Relaxed point defects in SnSiSe4 (I-4)

Each is one defect in a periodic cell, named by the atoms that it adds and removes. Nearby atoms may have rearranged, and its site needn't be the most stable one. Unless it was free, the lattice is the bulk crystal's, which may come from another functional.

One Se vacancy (Se31Si8Sn8, charge +2), loosely relaxed in r2SCAN:
47
Lattice="-12.076 0 0 0 -12.076 0 -6.038 -6.038 9.7291" pbc="T T T"
Sn -6.063 -12.011 0.037
Sn -6.031 -6.076 0.046
Se -1.588 -1.836 1.085
Se -10.609 -4.331 1.235
Se -7.442 -7.791 1.335
Se -4.597 -4.376 1.296
Se -7.477 -1.678 1.265
Se -4.541 -10.429 1.352
Se -1.433 -7.684 1.354
Si -12.11 -3.007 2.315
Si -6.038 -3.023 2.419
Si -5.967 -9.074 2.49
Si -12.292 -8.497 2.995
Se -10.826 -13.542 3.388
Se -10.305 -7.635 3.352
Se -13.391 -4.432 3.549
Se -4.7 -13.647 3.559
Se -4.634 -7.611 3.619
Se -7.433 -4.429 3.552
Se -7.23 -10.546 3.714
Se -13.166 -10.334 3.852
Sn -9.155 -14.996 4.708
Sn -3.024 -3.014 4.833
Sn -8.955 -9.206 5.004
Sn -15.161 -9.069 5.031
Se -10.61 -4.616 5.995
Se -7.681 -13.439 6.098
Se -4.45 -4.741 6.099
Se -13.649 -13.457 6.166
Se -4.475 -10.86 6.183
Se -10.548 -10.74 6.243
Se -13.599 -7.383 6.164
Se -7.644 -7.235 6.22
Si -9.096 -12.157 7.317
Si -15.02 -5.964 7.266
Si -9.196 -5.807 7.262
Si -15.084 -12.162 7.358
Se -7.628 -16.645 8.372
Se -10.414 -7.347 8.397
Se -13.747 -16.587 8.453
Se -16.47 -13.6 8.478
Se -10.41 -13.592 8.48
Se -13.775 -10.693 8.491
Se -7.783 -10.694 8.455
Se -16.161 -7.481 8.594
Sn -6.5 -6.831 8.791
Sn -18.077 -12.041 9.703

One Se vacancy (Se31Si8Sn8, charge -2), relaxed in r2SCAN:
47
Lattice="-12.076 0 0 0 -12.076 0 -6.038 -6.038 9.7291" pbc="T T T"
Sn -0.05 -6.052 0.043
Sn -11.639 -11.824 0.231
Se -1.36 -1.611 1.151
Se -4.641 -10.394 1.298
Se -7.502 -7.736 1.262
Se -4.619 -4.371 1.27
Se -10.66 -4.338 1.258
Se -7.489 -1.705 1.253
Se -1.415 -7.663 1.425
Si -11.89 -9.174 2.276
Si -12.137 -2.965 2.342
Si -6.046 -3.016 2.423
Si -6.081 -9.063 2.456
Se -4.685 -13.652 3.537
Se -10.769 -13.632 3.539
Se -13.364 -10.47 3.494
Se -7.475 -10.476 3.571
Se -4.76 -7.657 3.636
Se -10.768 -7.569 3.618
Se -13.379 -4.44 3.575
Se -7.373 -4.439 3.598
Sn -3.008 -9.156 4.845
Sn -3.029 -3.052 4.845
Sn -9.106 -15.076 4.851
Sn -9.086 -8.944 4.889
Se -13.632 -7.361 5.991
Se -13.7 -13.41 6.141
Se -7.646 -13.398 6.124
Se -10.506 -10.724 6.133
Se -10.444 -4.785 6.109
Se -4.451 -4.728 6.141
Se -4.525 -10.789 6.217
Se -7.577 -7.427 6.28
Si -15.117 -6.187 7.236
Si -15.161 -12.132 7.324
Si -9.071 -12.051 7.286
Si -8.949 -5.964 7.388
Se -16.508 -7.594 8.212
Se -13.809 -10.667 8.447
Se -7.724 -10.625 8.431
Se -13.887 -16.748 8.467
Se -7.65 -16.651 8.528
Se -16.468 -13.572 8.509
Se -10.369 -13.518 8.459
Se -10.381 -7.423 8.453
Sn -12.096 -12.091 9.707
Sn -12.105 -6.022 9.702

One Se vacancy (Se31Si8Sn8, charge +1, atomic moments summing to 0.7 μB), relaxed in r2SCAN:
47
Lattice="-12.076 0 0 0 -12.076 0 -6.038 -6.038 9.7291" pbc="T T T"
Sn -5.968 -12.023 0.037
Sn -6.032 -6.077 0.035
Se -10.694 -4.342 1.2
Se -1.539 -1.757 1.177
Se -4.493 -10.396 1.344
Se -7.431 -7.806 1.317
Se -1.682 -7.579 1.252
Se -4.559 -4.387 1.269
Se -7.404 -1.656 1.302
Si -12.122 -3.009 2.359
Si -5.983 -3.043 2.425
Si -5.988 -9.122 2.494
Si -12.462 -8.493 2.787
Se -10.444 -7.748 2.974
Se -10.774 -13.592 3.42
Se -7.382 -4.455 3.536
Se -4.66 -13.681 3.595
Se -13.345 -4.45 3.638
Se -7.277 -10.58 3.653
Se -13.309 -10.309 3.728
Se -4.708 -7.622 3.652
Sn -9.109 -2.978 4.73
Sn -9.007 -9.1 4.907
Sn -15.076 -3.042 4.894
Sn -15.189 -9.039 5.046
Se -10.482 -4.766 5.97
Se -7.682 -13.456 6.112
Se -10.592 -10.808 6.067
Se -13.678 -13.424 6.215
Se -4.512 -10.812 6.221
Se -13.591 -7.395 6.184
Se -4.415 -4.761 6.184
Se -7.47 -7.311 6.424
Si -9.154 -12.126 7.226
Si -14.954 -5.966 7.345
Si -9.05 -5.853 7.329
Si -15.135 -12.135 7.39
Se -7.835 -10.641 8.344
Se -13.597 -16.572 8.409
Se -10.43 -13.574 8.432
Se -10.355 -7.385 8.408
Se -16.54 -13.576 8.481
Se -13.814 -10.686 8.54
Se -7.684 -16.6 8.578
Se -16.027 -7.352 8.829
Sn -6.418 -6.769 8.857
Sn -6.128 -12.017 9.657

One Se vacancy (Se31Si8Sn8, charge -1, atomic moments summing to 0.6 μB), relaxed in r2SCAN:
47
Lattice="-12.076 0 0 0 -12.076 0 -6.038 -6.038 9.7291" pbc="T T T"
Sn -6.053 -6.057 -0.001
Sn -0.017 -6.046 0.022
Sn -11.825 -11.708 0.298
Se -7.495 -1.709 1.24
Se -1.368 -1.603 1.177
Se -4.621 -10.403 1.285
Se -1.428 -7.758 1.294
Se -7.506 -7.737 1.286
Se -10.648 -4.363 1.29
Se -4.61 -4.368 1.274
Si -12.04 -9.237 2.3
Si -6.06 -9.072 2.438
Si -12.109 -2.957 2.36
Si -6.045 -3.012 2.414
Se -10.736 -13.63 3.54
Se -4.691 -13.646 3.534
Se -13.45 -10.548 3.541
Se -10.748 -7.714 3.484
Se -7.4 -10.505 3.595
Se -4.717 -7.638 3.583
Se -13.376 -4.431 3.562
Se -7.362 -4.44 3.597
Sn -3.033 -3.042 4.83
Sn -15.086 -9.085 4.859
Sn -9.068 -9.031 4.883
Sn -9.091 -3.017 4.861
Se -13.684 -13.421 6.13
Se -7.638 -13.41 6.14
Se -13.652 -7.363 6.092
Se -10.475 -4.805 6.07
Se -4.466 -4.711 6.136
Se -10.509 -10.745 6.16
Se -4.482 -10.737 6.187
Se -7.596 -7.42 6.211
Si -15.117 -12.102 7.3
Si -9.065 -12.076 7.307
Si -15.122 -6.09 7.293
Si -8.993 -6.002 7.343
Se -13.796 -16.686 8.431
Se -13.77 -10.656 8.434
Se -7.72 -10.632 8.445
Se -16.485 -7.42 8.45
Se -7.698 -16.641 8.462
Se -16.451 -13.54 8.461
Se -10.373 -13.531 8.477
Se -10.372 -7.454 8.459
Sn -12.094 -6.034 9.705

One Si vacancy (Se32Si7Sn8, charge -4), loosely relaxed in r2SCAN:
47
Lattice="-12.076 0 0 0 -12.076 0 -6.038 -6.038 9.7291" pbc="T T T"
Sn -0.231 -6.09 0.111
Sn -11.913 -12.046 0.171
Se -10.688 -4.333 1.206
Se -1.446 -1.749 1.221
Se -4.573 -10.353 1.257
Se -7.49 -7.754 1.253
Se -4.62 -4.391 1.296
Se -7.479 -1.671 1.28
Se -1.378 -7.707 1.451
Se -10.767 -10.471 1.561
Si -12.092 -3.04 2.399
Si -6.045 -3.022 2.425
Si -6.03 -9.045 2.461
Se -13.357 -10.306 3.353
Se -10.56 -7.607 3.361
Se -10.777 -13.662 3.589
Se -4.682 -13.672 3.56
Se -7.321 -10.469 3.646
Se -13.381 -4.48 3.637
Se -7.391 -4.442 3.583
Se -4.739 -7.641 3.656
Sn -2.969 -9.263 4.724
Sn -9.081 -8.863 4.741
Sn -15.073 -15.104 4.896
Sn -9.106 -15.099 4.891
Se -10.477 -10.723 5.964
Se -13.701 -7.413 6.039
Se -7.633 -13.418 6.135
Se -13.725 -13.327 6.146
Se -10.439 -4.771 6.204
Se -4.461 -4.705 6.169
Se -4.55 -10.683 6.283
Se -7.529 -7.439 6.309
Si -9.061 -11.961 7.203
Si -15.094 -6.136 7.245
Si -15.213 -12.069 7.354
Si -8.943 -6.048 7.377
Se -7.67 -10.552 8.27
Se -13.799 -16.716 8.41
Se -10.329 -13.44 8.403
Se -13.761 -10.639 8.422
Se -16.471 -7.53 8.354
Se -10.393 -7.465 8.469
Se -7.691 -16.712 8.602
Se -16.448 -13.476 8.588
Sn -12.071 -18.069 9.723
Sn -12.093 -12.11 9.693

One Si vacancy (Se32Si7Sn8, charge -3, atomic moments summing to 0.7 μB), relaxed in r2SCAN:
47
Lattice="-12.076 0 0 0 -12.076 0 -6.038 -6.038 9.7291" pbc="T T T"
Sn -5.98 -6.023 0.081
Sn -12.179 -11.725 0.659
Se -4.574 -10.365 1.219
Se -10.183 -9.844 1.179
Se -1.301 -7.797 1.193
Se -1.567 -1.937 1.242
Se -7.46 -7.757 1.277
Se -4.536 -4.283 1.329
Se -7.455 -1.66 1.324
Se -10.721 -4.468 1.395
Si -6.004 -9.087 2.472
Se -11.299 -8.263 2.46
Si -12.203 -3.099 2.467
Si -5.994 -2.968 2.48
Se -13.632 -10.775 3.371
Se -4.607 -7.627 3.51
Se -10.816 -13.691 3.553
Se -7.344 -4.425 3.596
Se -4.681 -13.629 3.675
Se -7.217 -10.437 3.78
Se -13.388 -4.533 3.806
Sn -9.205 -8.835 4.592
Sn -14.962 -9.186 4.687
Sn -9.118 -3.041 4.862
Sn -15.111 -15.121 4.983
Se -10.486 -10.784 6.004
Se -7.663 -13.449 6.138
Se -10.44 -4.881 6.056
Se -13.643 -13.414 6.221
Se -4.414 -10.617 6.218
Se -13.759 -7.423 6.186
Se -7.576 -7.483 6.25
Se -4.522 -4.69 6.266
Si -9.078 -11.995 7.224
Si -15.059 -11.982 7.301
Si -8.918 -6.06 7.341
Si -15.206 -6.109 7.417
Se -7.658 -10.524 8.237
Se -13.743 -16.706 8.395
Se -16.4 -13.401 8.436
Se -10.387 -7.467 8.436
Se -7.753 -16.632 8.522
Se -13.662 -10.607 8.47
Se -10.195 -13.435 8.617
Se -16.526 -7.256 8.792
Sn -6.136 -12.019 9.649
Sn -12.056 -18.097 9.721

One Sn vacancy (Se32Si8Sn7, charge -4), relaxed in r2SCAN:
47
Lattice="-12.076 0 0 0 -12.076 0 -6.038 -6.038 9.7291" pbc="T T T"
Sn -0.026 -6.054 0.033
Se -1.444 -1.726 1.122
Se -10.695 -10.411 1.197
Se -4.593 -10.426 1.339
Se -7.479 -7.773 1.256
Se -10.7 -4.411 1.341
Se -4.614 -4.334 1.251
Se -7.485 -1.679 1.252
Se -1.421 -7.703 1.353
Si -11.92 -9.106 2.343
Si -12.263 -2.973 2.307
Si -6.058 -3.003 2.432
Si -6.037 -9.079 2.459
Se -10.754 -13.646 3.378
Se -13.411 -10.482 3.484
Se -4.69 -13.693 3.583
Se -7.412 -10.474 3.607
Se -4.715 -7.634 3.607
Se -7.379 -4.433 3.595
Se -10.837 -7.587 3.705
Se -13.294 -4.466 3.738
Sn -9.197 -3.002 4.802
Sn -15.005 -9.058 4.853
Sn -9.066 -8.957 4.896
Sn -3.046 -3.135 4.897
Se -13.622 -7.264 5.988
Se -10.505 -4.816 6.016
Se -13.7 -13.396 6.115
Se -7.671 -13.449 6.112
Se -10.497 -10.763 6.112
Se -4.455 -10.702 6.152
Se -7.614 -7.401 6.276
Se -4.447 -4.724 6.314
Si -15.133 -12.086 7.284
Si -9.055 -12.082 7.271
Si -15.09 -6.183 7.408
Si -8.957 -5.847 7.378
Se -13.659 -16.686 8.349
Se -16.46 -13.53 8.434
Se -7.719 -10.645 8.415
Se -10.36 -7.409 8.41
Se -7.624 -16.687 8.478
Se -10.359 -13.525 8.481
Se -13.805 -10.645 8.467
Se -16.312 -7.439 8.621
Sn -12.088 -12.085 9.723
Sn -12.054 -6.034 9.689

One Sn vacancy (Se32Si8Sn7, charge -3, atomic moments summing to 0.6 μB), loosely relaxed in r2SCAN:
47
Lattice="-12.076 0 0 0 -12.076 0 -6.038 -6.038 9.7291" pbc="T T T"
Sn -0.032 -6.071 0.018
Se -10.739 -10.409 1.073
Se -1.363 -1.685 1.139
Se -4.594 -4.337 1.242
Se -7.473 -7.737 1.286
Se -1.494 -7.707 1.318
Se -10.685 -4.452 1.339
Se -7.473 -1.673 1.255
Se -4.594 -10.403 1.35
Si -12.073 -9.173 2.289
Si -12.226 -3.002 2.309
Si -6.035 -3.005 2.422
Si -6.041 -9.063 2.471
Se -10.737 -13.687 3.407
Se -13.474 -10.542 3.505
Se -4.669 -13.677 3.557
Se -7.421 -10.482 3.593
Se -10.842 -7.695 3.572
Se -4.713 -7.61 3.617
Se -7.345 -4.441 3.59
Se -13.321 -4.488 3.701
Sn -9.152 -3.027 4.812
Sn -15.035 -9.042 4.866
Sn -9.084 -8.998 4.897
Sn -3.02 -3.102 4.864
Se -10.471 -4.85 6.009
Se -7.651 -13.457 6.128
Se -13.687 -13.387 6.11
Se -10.507 -10.786 6.116
Se -13.646 -7.329 6.13
Se -4.463 -10.685 6.173
Se -7.615 -7.423 6.246
Se -4.435 -4.688 6.279
Si -15.125 -12.08 7.284
Si -9.055 -12.101 7.275
Si -15.081 -6.064 7.444
Si -8.95 -5.898 7.385
Se -13.596 -16.628 8.356
Se -16.456 -13.532 8.421
Se -7.729 -10.654 8.423
Se -10.34 -7.433 8.441
Se -7.665 -16.64 8.473
Se -10.377 -13.542 8.467
Se -13.791 -10.646 8.461
Se -16.349 -7.198 8.783
Sn -12.075 -12.079 9.719
Sn -12.03 -6.033 9.709

One interstitial Se atom (Se33Si8Sn8, charge -2), loosely relaxed in r2SCAN:
49
Lattice="-12.076 0 0 0 -12.076 0 -6.038 -6.038 9.7291" pbc="T T T"
Sn -6.104 -5.951 0.056
Sn -6.112 -11.964 0.175
Sn -12.037 -5.737 0.418
Se -1.265 -8.305 0.848
Se -10.222 -3.877 0.9
Se -10.516 -10.542 1.18
Se -1.317 -1.651 1.225
Se -7.596 -7.666 1.252
Se -4.662 -10.178 1.388
Se -4.678 -4.324 1.426
Se -7.543 -1.652 1.381
Si -11.811 -3.008 2.205
Si -12.003 -9.34 2.401
Se -3.08 -7.619 2.382
Si -6.221 -8.944 2.555
Si -6.06 -2.907 2.573
Se -13.171 -4.759 2.795
Se -7.566 -10.522 3.506
Se -10.821 -7.697 3.462
Se -4.688 -13.586 3.666
Se -7.39 -4.382 3.719
Se -10.91 -13.703 3.784
Se -13.209 -10.672 3.757
Se -5.263 -7.582 4.101
Sn -14.779 -3.046 4.61
Sn -2.888 -8.943 4.653
Sn -9.204 -9.11 4.875
Sn -9.104 -15.055 4.981
Se -4.351 -10.596 6.071
Se -7.814 -7.385 6.136
Se -13.588 -7.263 6.064
Se -4.351 -4.527 6.073
Se -10.545 -10.833 6.189
Se -10.613 -4.669 6.218
Se -13.698 -13.395 6.309
Se -7.629 -13.431 6.291
Si -15.067 -5.939 7.171
Si -15.11 -11.971 7.334
Si -9.211 -6.054 7.348
Si -9.015 -12.005 7.414
Se -16.396 -7.447 8.234
Se -7.694 -16.711 8.285
Se -13.756 -16.628 8.438
Se -13.696 -10.505 8.417
Se -7.671 -10.544 8.445
Se -10.38 -13.427 8.566
Se -16.488 -13.251 8.604
Se -10.435 -7.423 8.67
Sn -5.989 -6.068 9.567

One interstitial Se atom (Se33Si8Sn8, charge -1, atomic moments summing to 0.7 μB), loosely relaxed in r2SCAN:
49
Lattice="-12.076 0 0 0 -12.076 0 -6.038 -6.038 9.7291" pbc="T T T"
Sn -6.09 -11.983 0.148
Sn -11.989 -5.841 0.251
Se -1.287 -8.289 0.885
Se -10.496 -10.517 1.168
Se -7.629 -7.721 1.189
Se -10.356 -3.958 1.217
Se -4.7 -4.38 1.343
Se -7.555 -1.683 1.324
Se -1.354 -1.607 1.279
Se -4.668 -10.194 1.382
Si -11.966 -9.299 2.4
Se -3.138 -7.588 2.435
Si -11.889 -2.851 2.419
Si -6.256 -8.973 2.527
Si -6.093 -2.986 2.481
Se -10.787 -7.647 3.44
Se -13.249 -4.393 3.446
Se -4.646 -13.623 3.501
Se -7.603 -10.528 3.505
Se -10.731 -13.499 3.763
Se -13.149 -10.645 3.76
Se -7.366 -4.377 3.754
Se -5.307 -7.592 4.06
Sn -2.879 -8.973 4.628
Sn -14.999 -3.005 4.742
Sn -9.186 -9.059 4.883
Sn -9.07 -14.995 4.999
Se -4.365 -10.667 5.95
Se -4.359 -4.706 6.009
Se -13.633 -13.44 6.134
Se -13.558 -7.38 6.119
Se -7.771 -7.353 6.144
Se -10.531 -10.754 6.233
Se -10.584 -4.631 6.202
Se -7.579 -13.378 6.303
Si -15.107 -12.03 7.198
Si -15.017 -6.041 7.203
Si -9.181 -6.016 7.338
Si -8.995 -11.963 7.409
Se -7.694 -16.686 8.33
Se -13.696 -10.606 8.306
Se -16.425 -7.487 8.261
Se -13.767 -16.662 8.422
Se -16.46 -13.342 8.42
Se -10.343 -13.441 8.52
Se -7.675 -10.501 8.483
Se -10.433 -7.415 8.608
Sn -5.987 -6.054 9.601
Sn -12.157 -12.073 9.727

One interstitial Se atom (Se33Si8Sn8, charge -3, atomic moments summing to 0.7 μB), loosely relaxed in r2SCAN:
49
Lattice="-12.076 0 0 0 -12.076 0 -6.038 -6.038 9.7291" pbc="T T T"
Sn -6.098 -5.926 0.058
Sn -6.124 -11.96 0.195
Sn -11.97 -5.818 0.431
Se -1.341 -8.441 0.878
Se -10.194 -3.865 0.926
Se -10.525 -10.561 1.189
Se -7.593 -7.673 1.227
Se -1.304 -1.684 1.239
Se -7.578 -1.653 1.344
Se -4.663 -10.189 1.403
Se -4.68 -4.294 1.438
Si -11.793 -3.054 2.227
Si -12.024 -9.364 2.408
Se -3.068 -7.611 2.38
Si -6.213 -8.916 2.562
Si -6.084 -2.871 2.569
Se -13.115 -4.76 2.862
Se -10.802 -7.702 3.413
Se -7.547 -10.502 3.518
Se -4.774 -13.53 3.678
Se -7.389 -4.374 3.714
Se -10.895 -13.68 3.763
Se -13.177 -10.662 3.834
Se -5.281 -7.548 4.101
Sn -2.914 -8.939 4.634
Sn -14.816 -3.008 4.649
Sn -9.222 -9.116 4.87
Sn -9.119 -15.052 4.961
Se -4.319 -10.598 6.062
Se -7.835 -7.401 6.149
Se -13.63 -7.256 6.069
Se -13.576 -13.289 6.234
Se -10.555 -10.851 6.172
Se -10.625 -4.68 6.2
Se -4.412 -4.51 6.165
Se -7.653 -13.433 6.289
Si -15.104 -5.932 7.184
Si -15.038 -11.983 7.286
Si -9.231 -6.066 7.337
Si -9.003 -11.974 7.42
Se -7.707 -16.745 8.265
Se -16.387 -7.467 8.263
Se -13.747 -16.638 8.429
Se -16.423 -13.293 8.445
Se -13.685 -10.483 8.427
Se -7.651 -10.536 8.429
Se -10.373 -13.401 8.572
Se -10.46 -7.413 8.67
Sn -6 -6.091 9.577

One interstitial Si atom (Se32Si9Sn8, charge +4), relaxed in r2SCAN:
49
Lattice="-12.076 0 0 0 -12.076 0 -6.038 -6.038 9.7291" pbc="T T T"
Sn -6.112 -11.987 0.157
Sn -12.017 -6.118 0.161
Se -10.663 -10.489 1.342
Se -4.531 -10.352 1.274
Se -1.514 -7.768 1.276
Se -7.467 -7.652 1.316
Se -10.661 -4.286 1.265
Se -4.457 -4.35 1.322
Se -7.432 -1.783 1.256
Se -1.566 -1.72 1.342
Si -12.121 -9.096 2.432
Si -5.991 -9.011 2.421
Si -12.128 -3.184 2.57
Si -5.943 -2.861 2.558
Se -7.339 -10.499 3.504
Se -10.762 -7.6 3.483
Se -10.839 -13.692 3.605
Se -4.574 -13.539 3.648
Se -13.443 -10.527 3.593
Se -4.662 -7.564 3.554
Se -7.211 -4.411 3.641
Se -13.479 -4.578 3.696
Sn -9.055 -9.045 4.721
Sn -3.038 -9.052 4.87
Sn -9.042 -3.017 4.858
Sn -15.086 -15.099 5.004
Se -10.612 -10.639 6.048
Se -7.658 -13.285 6.106
Se -4.52 -10.72 6.148
Se -7.498 -7.474 6.059
Se -10.452 -4.833 6.077
Se -13.65 -13.383 6.231
Se -13.632 -7.419 6.173
Se -4.476 -4.728 6.222
Si -9.216 -11.999 7.156
Si -8.898 -6.106 7.153
Si -15.146 -12.037 7.295
Si -15.066 -6.077 7.305
Se -13.681 -16.681 8.383
Se -7.795 -16.701 8.443
Se -16.513 -13.504 8.411
Se -13.808 -10.562 8.429
Se -7.731 -10.493 8.381
Se -10.365 -7.595 8.402
Se -10.299 -13.474 8.471
Se -16.391 -7.536 8.474
Sn -12.172 -12.143 9.553
Sn -5.979 -5.977 9.585
Si -9.055 -9.068 9.724

One interstitial Si atom (Se32Si9Sn8, charge +3, atomic moments summing to 0.6 μB), relaxed in r2SCAN:
49
Lattice="-12.076 0 0 0 -12.076 0 -6.038 -6.038 9.7291" pbc="T T T"
Sn -6.086 -12.081 0.113
Sn -12.043 -6.025 0.116
Si -3.003 -3.034 0.184
Se -10.632 -4.238 1.242
Se -7.48 -1.809 1.241
Se -4.566 -10.43 1.294
Se -10.54 -10.266 1.267
Se -7.583 -7.856 1.262
Se -1.478 -7.692 1.295
Se -4.647 -4.493 1.323
Se -1.377 -1.533 1.342
Si -6.054 -9.098 2.419
Si -12.056 -9.007 2.424
Si -12.066 -3.06 2.531
Si -6.016 -2.963 2.519
Se -4.615 -13.6 3.535
Se -13.387 -10.493 3.515
Se -4.711 -7.61 3.488
Se -7.357 -10.555 3.593
Se -10.736 -7.551 3.577
Se -13.457 -4.496 3.575
Se -10.764 -13.658 3.662
Se -7.273 -4.453 3.675
Sn -9.06 -9.06 4.784
Sn -3.027 -9.056 4.788
Sn -15.091 -15.09 4.92
Sn -9.04 -15.107 4.931
Se -10.628 -10.651 6.1
Se -4.508 -10.72 6.063
Se -7.493 -7.491 6.119
Se -13.63 -7.409 6.078
Se -13.676 -13.389 6.186
Se -7.683 -13.304 6.202
Se -10.433 -4.848 6.158
Se -4.443 -4.721 6.175
Si -9.259 -12.026 7.238
Si -8.868 -6.107 7.233
Si -15.167 -12.033 7.252
Si -15.035 -6.076 7.254
Se -13.627 -16.718 8.349
Se -16.549 -13.463 8.386
Se -13.835 -10.593 8.414
Se -7.775 -10.509 8.405
Se -10.338 -7.612 8.437
Se -7.725 -16.679 8.46
Se -10.392 -13.504 8.502
Se -16.355 -7.497 8.457
Sn -17.931 -17.966 9.642
Sn -12.286 -12.201 9.639

One interstitial Sn atom (Se32Si8Sn9, charge +4), relaxed in r2SCAN:
49
Lattice="-12.076 0 0 0 -12.076 0 -6.038 -6.038 9.7291" pbc="T T T"
Sn -6.187 -11.972 0.145
Sn -11.944 -6.132 0.159
Se -10.624 -4.239 1.23
Se -7.469 -1.83 1.209
Se -10.627 -10.379 1.309
Se -4.577 -10.398 1.306
Se -7.493 -7.73 1.298
Se -1.475 -7.721 1.312
Se -4.597 -4.551 1.448
Se -1.422 -1.527 1.458
Si -12.089 -9.055 2.465
Si -6.021 -9.045 2.455
Si -6.025 -2.95 2.536
Si -12.061 -3.111 2.554
Se -4.601 -13.603 3.536
Se -10.793 -13.647 3.63
Se -13.397 -10.511 3.613
Se -7.349 -10.524 3.578
Se -10.746 -7.569 3.557
Se -4.69 -7.584 3.569
Se -13.476 -4.524 3.586
Se -7.306 -4.468 3.631
Sn -9.057 -9.048 4.776
Sn -15.09 -15.095 4.947
Sn -3.031 -9.059 4.863
Sn -9.043 -3.015 4.854
Se -7.609 -13.35 6.083
Se -4.491 -10.758 6.125
Se -10.493 -4.764 6.074
Se -13.624 -13.399 6.161
Se -10.552 -10.658 6.16
Se -7.559 -7.465 6.177
Se -13.655 -7.389 6.15
Se -4.497 -4.716 6.153
Si -9.133 -12.072 7.18
Si -8.968 -6.028 7.178
Si -15.108 -12.072 7.269
Si -15.099 -6.048 7.274
Se -7.539 -10.635 8.271
Se -10.568 -7.445 8.27
Se -13.762 -16.644 8.394
Se -16.429 -13.539 8.434
Se -13.767 -10.607 8.405
Se -16.428 -7.498 8.446
Se -7.837 -16.658 8.49
Se -10.247 -13.519 8.507
Sn -5.952 -17.972 9.59
Sn -12.174 -12.215 9.559
Sn -9.063 -9.053 9.721

One interstitial Sn atom (Se32Si8Sn9, charge +2), relaxed in r2SCAN:
49
Lattice="-12.076 0 0 0 -12.076 0 -6.038 -6.038 9.7291" pbc="T T T"
Sn -6.05 -6.098 0.049
Sn -12.058 -5.988 0.045
Se -10.669 -10.391 1.208
Se -4.699 -10.38 1.153
Se -1.478 -7.783 1.235
Se -4.575 -4.303 1.249
Se -7.456 -1.693 1.196
Se -1.339 -1.702 1.168
Se -7.582 -7.713 1.332
Se -10.548 -4.4 1.368
Si -6.253 -9.251 2.347
Si -12.12 -9.157 2.444
Si -6.001 -2.915 2.437
Si -11.864 -2.835 2.356
Sn -3.001 -6.045 3.228
Se -10.489 -13.476 3.443
Se -4.635 -13.474 3.461
Se -13.466 -10.666 3.506
Se -7.611 -10.678 3.468
Se -10.825 -7.697 3.593
Se -7.274 -4.369 3.615
Se -5.04 -8.007 3.865
Se -13.07 -4.06 3.897
Sn -8.999 -15.011 4.877
Sn -15.066 -14.794 4.898
Sn -3.082 -9.362 4.896
Sn -9.119 -9.135 4.87
Se -13.753 -7.378 5.808
Se -4.392 -4.713 5.801
Se -7.648 -7.398 6.047
Se -10.483 -4.655 6.074
Se -10.531 -10.78 6.236
Se -7.571 -13.396 6.251
Se -13.592 -13.347 6.338
Se -4.508 -10.87 6.33
Si -15.107 -6.045 7.128
Si -9.064 -6.038 7.199
Si -9.042 -12.068 7.367
Si -15.072 -12.08 7.5
Se -13.765 -16.681 8.237
Se -7.712 -16.665 8.317
Se -16.433 -7.485 8.263
Se -10.399 -7.492 8.34
Se -10.34 -13.537 8.548
Se -7.719 -10.596 8.513
Se -16.395 -13.557 8.616
Se -13.739 -10.592 8.589
Sn -12.105 -6.061 9.567
Sn -6.02 -6.015 9.576

One interstitial Sn atom (Se32Si8Sn9, charge +3, atomic moments summing to 0.7 μB), loosely relaxed in r2SCAN:
49
Lattice="-12.076 0 0 0 -12.076 0 -6.038 -6.038 9.7291" pbc="T T T"
Sn -6.018 -6.092 0.033
Sn -12.085 -5.98 0.029
Se -4.684 -10.363 1.139
Se -10.692 -10.348 1.181
Se -7.437 -1.733 1.19
Se -1.364 -1.719 1.158
Se -7.561 -7.671 1.338
Se -1.538 -7.726 1.307
Se -4.506 -4.354 1.323
Se -10.558 -4.428 1.369
Si -6.231 -9.214 2.316
Si -11.888 -2.87 2.325
Si -12.13 -9.138 2.458
Si -5.985 -2.931 2.455
Sn -3.005 -6.048 3.284
Se -10.583 -13.522 3.498
Se -4.637 -13.471 3.466
Se -13.447 -10.682 3.501
Se -7.539 -10.631 3.497
Se -10.818 -7.678 3.581
Se -7.284 -4.382 3.606
Se -4.966 -7.987 3.859
Se -13.133 -4.1 3.886
Sn -8.996 -15.02 4.884
Sn -15.091 -14.771 4.935
Sn -15.114 -9.398 4.922
Sn -9.123 -9.121 4.87
Se -13.749 -7.336 5.735
Se -4.398 -4.752 5.737
Se -7.649 -7.403 6.055
Se -10.489 -4.648 6.083
Se -7.555 -13.386 6.219
Se -10.541 -10.792 6.196
Se -4.51 -10.861 6.348
Se -13.583 -13.352 6.365
Si -15.107 -6.044 7.123
Si -9.068 -6.041 7.2
Si -9.04 -12.068 7.328
Si -15.073 -12.08 7.518
Se -13.777 -16.679 8.236
Se -7.702 -16.675 8.316
Se -16.422 -7.492 8.257
Se -10.419 -7.487 8.334
Se -10.328 -13.535 8.523
Se -7.735 -10.594 8.49
Se -16.414 -13.556 8.621
Se -13.73 -10.588 8.596
Sn -12.11 -6.053 9.578
Sn -6.02 -6.031 9.579
